Relaxed crystal structures

Mg2Mn2Ta2O9 (P-3c1), relaxed in r2SCAN+U:
{"group": "P-3c1", "cell": {"a": 5.234, "c": 14.289}, "sites": [["Mg", "4d", "1/3", "2/3", 0.1905], ["Mn", "4d", "1/3", "2/3", 0.4782], ["Ta", "4c", 0, 0, 0.1455], ["O", "6f", 0.2879, 0, 0.25], ["O", "12g", 0.0366, 0.3442, 0.588]]}

MgMn2O4 (I41/amd), relaxed in r2SCAN+U:
{"group": "I4_1/amd", "origin": 2, "cell": {"a": 5.727, "c": 9.333}, "sites": [["Mg", "4a", 0, 0.75, 0.125], ["Mn", "8d", 0, 0, 0.5], ["O", "16h", 0, 0.4758, 0.2538]]}

Mg4Mn5(AsO4)6 (I-4), relaxed in r2SCAN+U:
{"group": "I-4", "cell": {"a": 6.884, "c": 19.415}, "sites": [["Mg", "8g", 0.2425, 0.246, 0.1261], ["Mn", "4e", 0, 0, 0.2302], ["Mn", "4f", 0, 0.5, 0.0218], ["Mn", "2b", 0, 0, 0.5], ["As", "8g", 0.6518, 0.2516, 0.1256], ["As", "2a", 0, 0, 0], ["As", "2c", 0, 0.5, 0.25], ["O", "8g", 0.0667, 0.2023, 0.0437], ["O", "8g", 0.0573, 0.299, 0.2044], ["O", "8g", 0.4878, 0.2923, 0.1884], ["O", "8g", 0.492, 0.2235, 0.0567], ["O", "8g", 0.2317, 0.5435, 0.0997], ["O", "8g", 0.2208, 0.9493, 0.1425]]}

Mg4Mn5V6O24 (I-4), relaxed in r2SCAN+U:
{"group": "I-4", "cell": {"a": 6.927, "c": 19.255}, "sites": [["Mg", "8g", 0.2424, 0.2469, 0.1258], ["Mn", "4e", 0, 0, 0.226], ["Mn", "4f", 0, 0.5, 0.0252], ["Mn", "2b", 0, 0, 0.5], ["V", "8g", 0.6478, 0.2511, 0.1249], ["V", "2a", 0, 0, 0], ["V", "2c", 0, 0.5, 0.25], ["O", "8g", 0.0586, 0.2049, 0.0457], ["O", "8g", 0.0546, 0.2958, 0.2035], ["O", "8g", 0.4897, 0.2981, 0.1895], ["O", "8g", 0.4867, 0.2212, 0.0546], ["O", "8g", 0.233, 0.5398, 0.1004], ["O", "8g", 0.2277, 0.9543, 0.145]]}

Mg4Mn5(AsO4)6 (P21/c), relaxed in r2SCAN+U:
{"group": "P2_1/c", "cell": {"a": 18.404, "b": 4.976, "c": 10.73, "beta": 88.49}, "sites": [["Mn", "2a", 0, 0, 0], ["Mg", "4e", 0.3309, -0.001, 0.0014], ["Mg", "4e", 0.087, 0.9919, 0.2784], ["Mn", "4e", 0.4195, 0.9825, 0.2772], ["Mn", "4e", 0.7556, 0.9851, 0.274], ["As", "4e", 0.0798, 0.4391, 0.1008], ["As", "4e", 0.4123, 0.4285, 0.0932], ["As", "4e", 0.7506, 0.4302, 0.0915], ["O", "4e", 0.0769, 0.7751, 0.1103], ["O", "4e", 0.4051, 0.7642, 0.0984], ["O", "4e", 0.7427, 0.7657, 0.0958], ["O", "4e", 0.079, 0.1754, 0.4524], ["O", "4e", 0.4115, 0.2043, 0.4482], ["O", "4e", 0.7494, 0.2024, 0.4465], ["O", "4e", 0.0058, 0.2723, 0.1664], ["O", "4e", 0.3388, 0.2567, 0.1583], ["O", "4e", 0.6767, 0.2585, 0.1564], ["O", "4e", 0.1455, 0.2999, 0.1861], ["O", "4e", 0.4803, 0.3099, 0.1795], ["O", "4e", 0.8186, 0.3121, 0.1776]]}

Mg4Mn5(AsO4)6 (Pc), relaxed in r2SCAN+U:
{"group": "Pc", "cell": {"a": 18.319, "b": 5, "c": 10.704, "beta": 88.36}, "sites": [["Mn", "2a", 0, 0.7498, 0], ["Mn", "2a", 0.2457, 0.7655, 0.7247], ["Mn", "2a", 0.4187, 0.7356, 0.2724], ["Mn", "2a", 0.6646, 0.7549, 0.9968], ["Mn", "2a", 0.755, 0.7372, 0.2737], ["Mg", "2a", 0.0871, 0.7422, 0.2777], ["Mg", "2a", 0.3327, 0.7499, -0.0014], ["Mg", "2a", 0.5789, 0.7576, 0.7196], ["Mg", "2a", 0.9125, 0.7583, 0.7226], ["As", "2a", 0.0799, 0.189, 0.1006], ["As", "2a", 0.9199, 0.3108, 0.8999], ["As", "2a", 0.4154, 0.1787, 0.09], ["As", "2a", 0.5833, 0.3166, 0.8972], ["As", "2a", 0.7488, 0.1895, 0.095], ["As", "2a", 0.2499, 0.3211, 0.9074], ["O", "2a", 0.077, 0.5235, 0.1099], ["O", "2a", 0.9225, 0.9762, 0.8905], ["O", "2a", 0.4065, 0.5125, 0.0947], ["O", "2a", 0.5885, 0.9827, 0.8862], ["O", "2a", 0.7439, 0.5243, 0.0978], ["O", "2a", 0.2584, 0.9872, 0.9026], ["O", "2a", 0.0789, 0.9259, 0.4519], ["O", "2a", 0.9207, 0.575, 0.5486], ["O", "2a", 0.4133, 0.9534, 0.4448], ["O", "2a", 0.5856, 0.5705, 0.546], ["O", "2a", 0.7476, 0.9354, 0.4483], ["O", "2a", 0.2516, 0.5472, 0.5527], ["O", "2a", 0.0059, 0.022, 0.1669], ["O", "2a", 0.9941, 0.4776, 0.8339], ["O", "2a", 0.3416, 0.0069, 0.1565], ["O", "2a", 0.6562, 0.4878, 0.8289], ["O", "2a", 0.6737, 0.029, 0.1613], ["O", "2a", 0.3235, 0.4934, 0.8411], ["O", "2a", 0.1462, 0.05, 0.1853], ["O", "2a", 0.854, 0.4501, 0.8145], ["O", "2a", 0.4843, 0.0607, 0.1746], ["O", "2a", 0.5165, 0.4547, 0.8137], ["O", "2a", 0.8171, 0.0647, 0.1792], ["O", "2a", 0.1813, 0.4387, 0.822]]}

Mg4Mn5(AsO4)6 (C2), relaxed in r2SCAN+U:
{"group": "I2", "cell": {"a": 6.969, "b": 19.088, "c": 6.948, "beta": 89.85}, "sites": [["Mn", "4c", 0.2437, 0.126, 0.2421], ["Mn", "4c", 0.7552, 0.8704, 0.2448], ["Mn", "2b", 0.5, 0.0175, 0], ["Mg", "2b", 0, 0.9752, 0.5], ["Mg", "2a", 0, 0.2277, 0], ["Mg", "2a", 0, 0.7679, 0], ["Mg", "2a", 0, 0.5041, 0], ["As", "4c", 0.2516, 0.1237, 0.6564], ["As", "4c", 0.3366, 0.8721, 0.2596], ["As", "2a", 0, -0.0021, 0], ["As", "2b", 0.5, 0.2484, 0], ["O", "4c", 0.2049, 0.0409, 0.0561], ["O", "4c", 0.9427, 0.9565, 0.208], ["O", "4c", 0.2931, 0.2046, 0.0409], ["O", "4c", 0.9572, 0.7903, 0.2901], ["O", "4c", 0.2976, 0.189, 0.4992], ["O", "4c", 0.4956, 0.8072, 0.3009], ["O", "4c", 0.2198, 0.0522, 0.5026], ["O", "4c", 0.4916, 0.9437, 0.2401], ["O", "4c", 0.5435, 0.0945, 0.237], ["O", "4c", 0.788, 0.8973, 0.5428], ["O", "4c", 0.9448, 0.1434, 0.2153], ["O", "4c", 0.7822, 0.8548, 0.9446]]}

Mg4Mn5(AsO4)6 (P21/c), relaxed in r2SCAN:
{"group": "P2_1/c", "cell": {"a": 18.367, "b": 4.97, "c": 10.705, "beta": 88.44}, "sites": [["Mn", "2a", 0, 0, 0], ["Mg", "4e", 0.331, -0.0007, 0.0011], ["Mg", "4e", 0.087, 0.992, 0.2777], ["Mn", "4e", 0.4197, 0.9826, 0.277], ["Mn", "4e", 0.7556, 0.9854, 0.2744], ["As", "4e", 0.0799, 0.4391, 0.1002], ["As", "4e", 0.4125, 0.4296, 0.0933], ["As", "4e", 0.7504, 0.4308, 0.0921], ["O", "4e", 0.0767, 0.7756, 0.1093], ["O", "4e", 0.4054, 0.7659, 0.0988], ["O", "4e", 0.7428, 0.7668, 0.0967], ["O", "4e", 0.0788, 0.1767, 0.4516], ["O", "4e", 0.4117, 0.2027, 0.4477], ["O", "4e", 0.7493, 0.2014, 0.4465], ["O", "4e", 0.006, 0.2716, 0.1664], ["O", "4e", 0.3386, 0.2579, 0.1583], ["O", "4e", 0.6763, 0.2594, 0.1569], ["O", "4e", 0.146, 0.3005, 0.1855], ["O", "4e", 0.4805, 0.3101, 0.18], ["O", "4e", 0.8185, 0.3114, 0.1784]]}

MgMnCrO4 (C2/c), relaxed in r2SCAN+U:
{"group": "C2/c", "cell": {"a": 8.15, "b": 8.348, "c": 5.922, "beta": 132.65}, "sites": [["Mg", "4e", 0, 0.3782, 0.25], ["Mn", "4c", 0.25, 0.25, 0], ["Cr", "4a", 0, 0, 0], ["O", "8f", 0.0186, 0.2374, 0.0041], ["O", "8f", 0.2268, 0.013, 0.9621]]}

MgMnSi2O6 (P21/c), relaxed in r2SCAN+U:
{"group": "P2_1/c", "cell": {"a": 9.733, "b": 8.906, "c": 5.265, "beta": 108.72}, "sites": [["Mg", "4e", 0.2506, 0.6548, 0.2316], ["Mn", "4e", 0.2535, 0.0198, 0.2304], ["Si", "4e", 0.0421, 0.3408, 0.2756], ["Si", "4e", 0.5484, 0.8381, 0.2383], ["O", "4e", 0.867, 0.3365, 0.1676], ["O", "4e", 0.1184, 0.5017, 0.3228], ["O", "4e", 0.1044, 0.2647, 0.5794], ["O", "4e", 0.3728, 0.8369, 0.1318], ["O", "4e", 0.6262, 0.9914, 0.3642], ["O", "4e", 0.6044, 0.7118, 0.4839]]}
